Monoclinic MgAgScSe3 from first principles

MgAgScSe3 was built from MgAgGaSe3 (Cm; itself a constructed crystal) by replacing Ga by Sc.

VASP relaxed the cell in r2SCAN, with PBE PAW potentials (Mg, Sc_sv, Se, Ag), a 450 eV cutoff, Gaussian smearing of 0.02 eV. That geometry also served for the hybrid HSE06 (VASP). A copy was also relaxed with PBEsol (GPAW).

Computing times, on virtual CPUs of a shared Intel Xeon server
Method | k-points | One run
r2SCAN (VASP) | 6×5×6 | not given
r2SCAN (GPAW) | 6×5×6 | 11 min on 8 CPUs
PBEsol (GPAW) | 6×5×6 | 7.5 min on 2 CPUs
rSCAN (GPAW) | 6×5×6 | 17 min on 4 CPUs
mBEEF (VASP) | 6×5×6 | not given
r2SCAN0 (VASP) | 4×3×4 | not given
HSE06 (VASP) | 4×3×4 | not given
One run is the wall time to compute the 6-atom cell from scratch, at fixed geometry with those k-points, plus any analysis of its bands, orbitals and charges, which differs between methods. Semilocal runs correct the energies, forces and stresses of HSE06 (VASP) for a coarse k-mesh, and a single run's time leaves them out.

The HSE06 k-mesh is coarse, which can put its gap about 0.05 eV off.

{"space_group": "Cm (No. 8)", "abc_angstrom": [13.986, 4.3, 6.007], "angles": [90, 115.22, 90], "sites": [["Mg", "2a", 0.3327, 0, 0.3323], ["Sc", "2a", 0.6623, 0, 0.6687], ["Se", "2a", 0.1677, 0, 0.4282], ["Se", "2a", 0.4971, 0, 0.7372], ["Se", "2a", 0.824, 0, 0.0881], ["Ag", "2a", 0.994, 0, 0.9914]]}

At 0 K, PBEsol finds no imaginary vibration at the zone centre.

Band gap (eV): r2SCAN gives 2.00, HSE06 gives 2.73, PBEsol gives 1.69
Formation energy (eV/atom): r2SCAN gives −1.234, PBEsol gives −1.003
Volume per atom (Å³): r2SCAN gives 27.24, PBEsol gives 26.53
Bulk modulus (GPa): r2SCAN gives 50, PBEsol gives 52
Harmonic-mean electron mass (m_e): r2SCAN gives 1.477

In r2SCAN the gap is indirect; the valence edge is mainly Se p and Ag d; the conduction edge is mainly Sc d. LDA in the program VASP disagrees on the harmonic-mean electron mass, giving 0.313 m_e. r2SCAN0 typically makes a semiconductor's gap 0.7 eV too wide. The hybrid r2SCAN0 in the program VASP disagrees on the band gap, giving 3.62 eV.